Relaxed structures: I4/mmm In(110) on Pm-3m YMg(110)

11 cells of In(110) on 6 of YMg(110), with [1-1-3] along [001]; the film is strained by +3.6% and −2.4% in the plane and −0.7% along its normal. The learned potential PET-MAD placed the film on the substrate, for up to three pairs of terminations. DFT then relaxed up to 6 Å on each side of the interface, with the rest of the substrate held and the rest of the film rigid, and the same atoms of each slab alone.

The interface (In55Mg30Y30), relaxed in r2SCAN+rVV10:
115
Lattice="-7.6049 0 0 -3.8025 -16.1325 0 0 0 35.84" pbc="T T F"
Mg -9.508 -13.453 6.678
Mg -5.705 -13.453 6.678
Mg -5.705 -8.076 6.678
Mg -1.903 -8.076 6.678
Mg -5.705 -2.698 6.678
Mg -1.903 -2.698 6.678
Y -7.606 -10.766 6.837
Y -3.804 -10.766 6.837
Y -7.606 -5.388 6.837
Y -3.804 -5.388 6.837
Y -7.606 -0.011 6.837
Y -3.804 -0.011 6.837
Y -7.609 -13.445 9.346
Y -3.807 -13.445 9.346
Y -7.609 -8.068 9.346
Y -3.807 -8.068 9.346
Y -7.609 -2.69 9.346
Y -3.807 -2.69 9.346
Mg -9.506 -10.755 9.434
Mg -5.704 -10.755 9.434
Mg -5.704 -5.378 9.434
Mg -1.901 -5.378 9.434
Mg -5.704 0 9.434
Mg -1.901 0 9.434
Mg -9.506 -13.444 12.063
Mg -5.704 -13.444 12.063
Y -7.605 -10.755 12.063
Y -3.803 -10.755 12.063
Mg -5.704 -8.066 12.063
Mg -1.901 -8.066 12.063
Y -7.605 -5.378 12.063
Y -3.803 -5.378 12.063
Mg -5.704 -2.689 12.063
Mg -1.901 -2.689 12.063
Y -3.803 0 12.063
Y 0 0 12.063
Y -7.615 -13.452 14.745
Y -3.782 -13.48 14.735
Mg -9.51 -10.772 14.693
Mg -5.676 -10.79 14.711
Y -7.599 -8.091 14.748
Mg -5.77 -5.387 14.692
Mg -1.851 -5.402 14.699
Y -7.613 -2.686 14.739
Y -3.793 -2.704 14.743
Y -3.808 -8.095 14.782
Mg -5.657 -0.027 14.778
Mg -1.951 -0.003 14.759
Y -3.835 -5.267 17.196
Y -7.588 -10.566 17.294
Y -3.843 -15.992 17.355
Mg -5.902 -13.422 17.431
Y -3.731 -10.988 17.366
Y -7.628 -5.632 17.445
Mg -9.232 -13.473 17.533
Mg -5.41 -8.132 17.54
Mg -2.182 -8.104 17.505
Mg -5.96 -2.715 17.458
Mg -1.676 -2.75 17.483
Y -3.78 -0.204 17.547
In -7.648 -8.167 19.631
In -3.826 -13.546 19.724
In -3.926 -3.014 19.66
In -5.689 -10.71 19.805
In -5.455 -5.935 19.783
In -2.308 -5.946 19.787
In -9.234 -11.042 19.876
In -5.933 -0.419 19.896
In -7.364 -14.007 20.023
In -7.68 -3.598 20.021
In -1.678 -0.697 19.997
In -3.519 -10.286 21.991
In -4.337 -7.402 22.144
In -9.494 -13.229 22.22
In -4.042 -0.178 22.229
In -4.756 -14.937 22.309
In -6.233 -12.175 22.347
In -2.545 -3.14 22.279
In -7.151 -1.673 22.349
In -7.551 -9.21 22.369
In -5.783 -4.564 22.409
In -8.867 -6.185 22.461
In -10.061 -15.727 24.637
In -6.949 -14.26 24.637
In -3.838 -12.794 24.637
In -8.332 -11.327 24.637
In -5.221 -9.861 24.637
In -2.11 -8.394 24.637
In -6.604 -6.927 24.637
In -3.493 -5.461 24.637
In -7.987 -3.994 24.637
In -4.875 -2.528 24.637
In -1.764 -1.061 24.637
In -4.702 -14.999 26.956
In -9.195 -13.532 26.956
In -6.084 -12.066 26.956
In -2.973 -10.599 26.956
In -7.467 -9.133 26.956
In -4.356 -7.666 26.956
In -8.85 -6.199 26.956
In -5.739 -4.733 26.956
In -2.627 -3.266 26.956
In -7.121 -1.8 26.956
In -4.01 -0.333 26.956
In -10.059 -15.728 29.275
In -6.948 -14.262 29.275
In -3.837 -12.795 29.275
In -8.331 -11.329 29.275
In -5.22 -9.862 29.275
In -2.109 -8.395 29.275
In -6.603 -6.929 29.275
In -3.491 -5.462 29.275
In -7.985 -3.995 29.275
In -4.874 -2.529 29.275
In -1.763 -1.062 29.275

The strained slab of I4/mmm In(110) alone (In55), relaxed in r2SCAN+rVV10:
55
Lattice="-7.6049 0 0 -3.8025 -16.1325 0 0 0 22.4" pbc="T T F"
In -10.091 -15.614 6.523
In -6.995 -14.155 6.523
In -3.869 -12.682 6.519
In -8.371 -11.216 6.519
In -5.271 -9.759 6.516
In -2.149 -8.279 6.516
In -6.661 -6.826 6.519
In -3.543 -5.358 6.516
In -8.017 -3.883 6.522
In -4.917 -2.421 6.524
In -1.8 -0.953 6.519
In -4.737 -14.89 8.895
In -9.233 -13.416 8.904
In -6.121 -11.963 8.897
In -3.014 -10.483 8.894
In -7.51 -9.028 8.902
In -4.402 -7.561 8.893
In -8.893 -6.087 8.9
In -5.777 -4.629 8.898
In -2.666 -3.161 8.893
In -7.159 -1.688 8.903
In -4.046 -0.228 8.902
In -10.093 -15.623 11.207
In -6.982 -14.157 11.207
In -3.87 -12.69 11.207
In -8.364 -11.224 11.207
In -5.253 -9.757 11.207
In -2.142 -8.291 11.207
In -6.636 -6.824 11.207
In -3.525 -5.357 11.207
In -8.019 -3.891 11.207
In -4.907 -2.424 11.207
In -1.796 -0.958 11.207
In -4.734 -14.896 13.526
In -9.227 -13.429 13.526
In -6.116 -11.962 13.526
In -3.005 -10.496 13.526
In -7.499 -9.029 13.526
In -4.388 -7.563 13.526
In -8.882 -6.096 13.526
In -5.771 -4.629 13.526
In -2.659 -3.163 13.526
In -7.153 -1.696 13.526
In -4.042 -0.23 13.526
In -10.091 -15.625 15.845
In -6.98 -14.158 15.845
In -3.869 -12.692 15.845
In -8.363 -11.225 15.845
In -5.252 -9.758 15.845
In -2.141 -8.292 15.845
In -6.635 -6.825 15.845
In -3.523 -5.359 15.845
In -8.017 -3.892 15.845
In -4.906 -2.425 15.845
In -1.795 -0.959 15.845
